Relaxed structures from a DFT study of these cases:
- F in place of one Si atom in the top plane of the Si-terminated ZrSi2(021) surface; axes c < a < b
- F in place of one Si atom 0.4 Å below the Si-terminated ZrSi2(021) surface; axes c < a < b
- F in place of one Si atom 5.3 Å below the Si-terminated ZrSi2(021) surface; axes c < a < b
- F in place of one Si atom 5.6 Å below the Si-terminated ZrSi2(021) surface; axes c < a < b

They can include metastable forms, forms that only their symmetry keeps from distorting, and reference structures, such as a clean host or a free molecule. Many lattices were held, and may come from another functional. Learned potentials proposed many of the starting structures, and made any amorphous part.

A slab (1 F, 31 Si and 16 Zr atoms), relaxed in rev-vdW-DF2 with the first 16 atoms held:
48
Lattice="8.4584 0 0 -1.6152 7.2137 0 0 0 25.7" pbc="T T F"
Si 7.926 1.775 5.5
Si 7.119 5.381 5.5
Si 4.59 1.028 5.852
Si 3.782 4.634 5.852
Zr 1.922 0.43 6.544
Zr 1.115 4.037 6.544
Zr 6.049 3.248 6.8
Zr 5.241 6.855 6.8
Si 3.381 2.651 7.493
Si 2.574 6.258 7.493
Si 0.045 1.904 7.844
Si -0.763 5.511 7.844
Si 6.331 1.417 8.789
Si 5.524 5.024 8.789
Si 2.995 0.67 9.141
Si 2.187 4.277 9.141
Zr 0.327 0.073 9.844
Zr -0.479 3.681 9.845
Zr 4.462 2.892 10.138
Zr 3.655 6.502 10.138
Si 1.799 2.298 10.802
Si 0.992 5.905 10.801
Si 6.894 1.548 11.132
Si 6.079 5.147 11.133
Si 4.75 1.067 12.118
Si 3.916 4.665 12.115
Si 1.398 0.315 12.467
Si 0.597 3.924 12.457
Zr 6.394 3.33 13.123
Zr 5.571 6.931 13.107
Zr 2.875 2.526 13.436
Zr 2.057 6.158 13.437
Si 0.209 1.942 14.104
Si -0.603 5.551 14.105
Si 4.534 4.802 14.444
Si 5.374 1.21 14.471
Si 2.36 4.313 15.409
Si 3.323 0.751 15.542
Si 6.576 7.169 15.717
Si 7.46 3.555 15.827
Zr 4.766 3.009 16.401
Zr 3.953 6.526 16.395
Zr 1.281 2.076 16.759
Zr 0.44 5.889 16.755
Si 6.3 5.206 17.25
Si 7.064 1.57 17.278
Si 2.614 4.368 17.738
F 1.769 0.397 18.085

A slab (1 F, 31 Si and 16 Zr atoms), relaxed in rev-vdW-DF2 with the first 16 atoms held:
48
Lattice="8.4584 0 0 -1.6152 7.2137 0 0 0 25.7" pbc="T T F"
Si 7.926 1.775 5.5
Si 7.119 5.381 5.5
Si 4.59 1.028 5.852
Si 3.782 4.634 5.852
Zr 1.922 0.43 6.544
Zr 1.115 4.037 6.544
Zr 6.049 3.248 6.8
Zr 5.241 6.855 6.8
Si 3.381 2.651 7.493
Si 2.574 6.258 7.493
Si 0.045 1.904 7.844
Si -0.763 5.511 7.844
Si 6.331 1.417 8.789
Si 5.524 5.024 8.789
Si 2.995 0.67 9.141
Si 2.187 4.277 9.141
Zr 0.323 0.072 9.842
Zr -0.487 3.68 9.842
Zr 4.46 2.89 10.14
Zr 3.651 6.502 10.14
Si 1.788 2.295 10.812
Si 0.981 5.905 10.809
Si 6.9 1.546 11.131
Si 6.083 5.153 11.132
Si 4.77 1.066 12.145
Si 3.933 4.672 12.118
Si 1.397 0.315 12.448
Si 0.589 3.919 12.445
Zr 6.389 3.324 13.112
Zr 5.584 6.936 13.105
Zr 2.871 2.53 13.406
Zr 2.056 6.149 13.424
Si -0.633 5.537 14.146
Si 0.187 1.938 14.159
Si 5.409 1.216 14.526
Si 4.548 4.808 14.456
Si 3.206 0.747 15.422
Si 2.367 4.287 15.397
Si 6.631 7.146 15.733
Si 7.412 3.565 15.771
Zr 4.678 3.011 16.425
Zr 3.918 6.499 16.402
Zr 0.505 5.807 16.682
Zr 1.192 2.137 16.907
Si 6.339 5.216 17.291
Si 3.563 0.778 17.75
Si 2.615 4.384 17.72
F 0.248 1.885 18.576

A slab (1 F, 31 Si and 16 Zr atoms), relaxed in rev-vdW-DF2 with the first 16 atoms held:
48
Lattice="8.4584 0 0 -1.6152 7.2137 0 0 0 25.7" pbc="T T F"
Si 7.926 1.775 5.5
Si 7.119 5.381 5.5
Si 4.59 1.028 5.852
Si 3.782 4.634 5.852
Zr 1.922 0.43 6.544
Zr 1.115 4.037 6.544
Zr 6.049 3.248 6.8
Zr 5.241 6.855 6.8
Si 3.381 2.651 7.493
Si 2.574 6.258 7.493
Si 0.045 1.904 7.844
Si -0.763 5.511 7.844
Si 6.331 1.417 8.789
Si 5.524 5.024 8.789
Si 2.995 0.67 9.141
Si 2.187 4.277 9.141
Zr 0.322 0.073 9.846
Zr -0.486 3.68 9.845
Zr 4.457 2.9 10.144
Zr 3.656 6.493 10.14
Si 1.79 2.299 10.803
Si 0.984 5.905 10.799
Si 6.889 1.544 11.132
Si 6.084 5.152 11.138
Si 4.739 1.062 12.11
Si 3.957 4.676 12.153
Si 1.401 0.313 12.437
Si 0.59 3.92 12.437
Zr 6.379 3.32 13.118
Zr 5.573 6.934 13.122
Zr 2.86 2.536 13.423
Zr 2.067 6.147 13.404
Si 0.17 1.937 14.099
Si -0.613 5.546 14.119
Si 5.322 1.192 14.447
Si 4.598 4.821 14.549
Si 3.191 0.706 15.415
Si 2.411 4.342 15.4
Si 7.47 3.622 15.725
Si 6.699 7.132 15.717
Zr 4.768 2.895 16.507
Zr 3.921 6.63 16.524
Zr 1.3 2.21 16.589
Zr 0.492 5.771 16.691
Si 6.334 5.213 17.296
F 6.199 1.387 17.415
Si 2.68 4.366 17.721
Si 3.306 0.767 17.765

A slab (1 F, 31 Si and 16 Zr atoms), relaxed in rev-vdW-DF2 with the first 16 atoms held:
48
Lattice="8.4584 0 0 -1.6152 7.2137 0 0 0 25.7" pbc="T T F"
Si 7.926 1.775 5.5
Si 7.119 5.381 5.5
Si 4.59 1.028 5.852
Si 3.782 4.634 5.852
Zr 1.922 0.43 6.544
Zr 1.115 4.037 6.544
Zr 6.049 3.248 6.8
Zr 5.241 6.855 6.8
Si 3.381 2.651 7.493
Si 2.574 6.258 7.493
Si 0.045 1.904 7.844
Si -0.763 5.511 7.844
Si 6.331 1.417 8.789
Si 5.524 5.024 8.789
Si 2.995 0.67 9.141
Si 2.187 4.277 9.141
Zr 0.338 0.069 9.797
Zr -0.508 3.68 9.812
Zr 4.464 2.892 10.136
Zr 3.66 6.505 10.134
Si 1.796 2.367 10.713
Si 1.017 5.842 10.717
Si 6.982 1.527 11.155
Si 6.109 5.195 11.153
Si 4.836 1.073 12.133
Si 3.933 4.683 12.149
Si 0.55 3.918 12.428
F 2.039 0.464 12.821
Zr 6.332 3.321 13.112
Zr 5.528 6.915 13.169
Zr 2.827 2.499 13.397
Zr 2.005 6.169 13.408
Si -0.662 5.455 14.143
Si 0.099 2.007 14.152
Si 5.356 1.212 14.51
Si 4.566 4.804 14.522
Si 2.369 4.317 15.363
Si 3.228 0.733 15.477
Si 7.41 3.563 15.781
Si 6.608 7.158 15.795
Zr 4.694 2.96 16.491
Zr 3.885 6.547 16.466
Zr 1.27 2.171 16.664
Zr 0.458 5.793 16.67
Si 7.106 1.592 17.307
Si 6.311 5.186 17.335
Si 2.591 4.374 17.711
Si 3.429 0.767 17.801

A slab (1 F, 31 Si and 16 Zr atoms), relaxed in rev-vdW-DF2 with the first 16 atoms held:
48
Lattice="8.4584 0 0 -1.6152 7.2137 0 0 0 25.7" pbc="T T F"
Si 7.926 1.775 5.5
Si 7.119 5.381 5.5
Si 4.59 1.028 5.852
Si 3.782 4.634 5.852
Zr 1.922 0.43 6.544
Zr 1.115 4.037 6.544
Zr 6.049 3.248 6.8
Zr 5.241 6.855 6.8
Si 3.381 2.651 7.493
Si 2.574 6.258 7.493
Si 0.045 1.904 7.844
Si -0.763 5.511 7.844
Si 6.331 1.417 8.789
Si 5.524 5.024 8.789
Si 2.995 0.67 9.141
Si 2.187 4.277 9.141
Zr -0.489 3.675 9.837
Zr 0.334 0.076 9.907
Zr 4.47 2.897 10.126
Zr 3.671 6.503 10.126
Si 1.823 2.372 10.755
Si 1.053 5.85 10.753
Si 6.802 1.566 11.118
Si 6.043 5.101 11.111
Si 4.648 1.041 12.127
Si 3.923 4.671 12.119
F 0.735 0.167 12.168
Si 0.572 3.918 12.433
Zr 6.359 3.321 13.111
Zr 5.599 6.937 13.088
Zr 2.851 2.602 13.425
Zr 2.062 6.081 13.43
Si 0.163 2.042 14.16
Si -0.601 5.436 14.165
Si 5.379 1.198 14.475
Si 4.534 4.815 14.468
Si 3.189 0.716 15.361
Si 2.391 4.326 15.426
Si 6.656 7.18 15.738
Si 7.428 3.557 15.805
Zr 4.711 2.95 16.446
Zr 3.907 6.569 16.435
Zr 1.3 2.183 16.707
Zr 0.49 5.792 16.701
Si 7.137 1.554 17.302
Si 6.319 5.239 17.296
Si 3.453 0.773 17.714
Si 2.643 4.384 17.755

A slab (1 F, 31 Si and 16 Zr atoms), relaxed in rev-vdW-DF2 with the first 16 atoms held:
48
Lattice="8.4584 0 0 -1.6152 7.2137 0 0 0 25.7" pbc="T T F"
Si 7.926 1.775 5.5
Si 7.119 5.381 5.5
Si 4.59 1.028 5.852
Si 3.782 4.634 5.852
Zr 1.922 0.43 6.544
Zr 1.115 4.037 6.544
Zr 6.049 3.248 6.8
Zr 5.241 6.855 6.8
Si 3.381 2.651 7.493
Si 2.574 6.258 7.493
Si 0.045 1.904 7.844
Si -0.763 5.511 7.844
Si 6.331 1.417 8.789
Si 5.524 5.024 8.789
Si 2.995 0.67 9.141
Si 2.187 4.277 9.141
Zr 0.295 0.085 9.822
Zr -0.478 3.664 9.841
Zr 4.458 2.895 10.138
Zr 3.651 6.496 10.136
Si 1.791 2.284 10.773
Si 0.974 5.914 10.774
Si 6.777 1.523 11.122
Si 6.101 5.155 11.122
Si 3.977 4.679 12.145
Si 1.329 0.304 12.427
F 4.237 0.946 12.365
Si 0.614 3.922 12.448
Zr 6.422 3.342 13.113
Zr 5.6 6.937 13.11
Zr 2.91 2.475 13.359
Zr 2.059 6.214 13.359
Si -0.586 5.551 14.048
Si 0.239 1.959 14.063
Si 4.646 4.829 14.526
Si 5.674 1.278 14.708
Si 3.369 0.757 15.425
Si 2.453 4.337 15.359
Si 7.46 3.573 15.792
Si 6.663 7.17 15.796
Zr 4.74 2.99 16.51
Zr 3.945 6.541 16.507
Zr 1.322 2.188 16.603
Zr 0.519 5.798 16.605
Si 7.172 1.604 17.314
Si 6.389 5.211 17.324
Si 2.621 4.377 17.722
Si 3.428 0.769 17.757
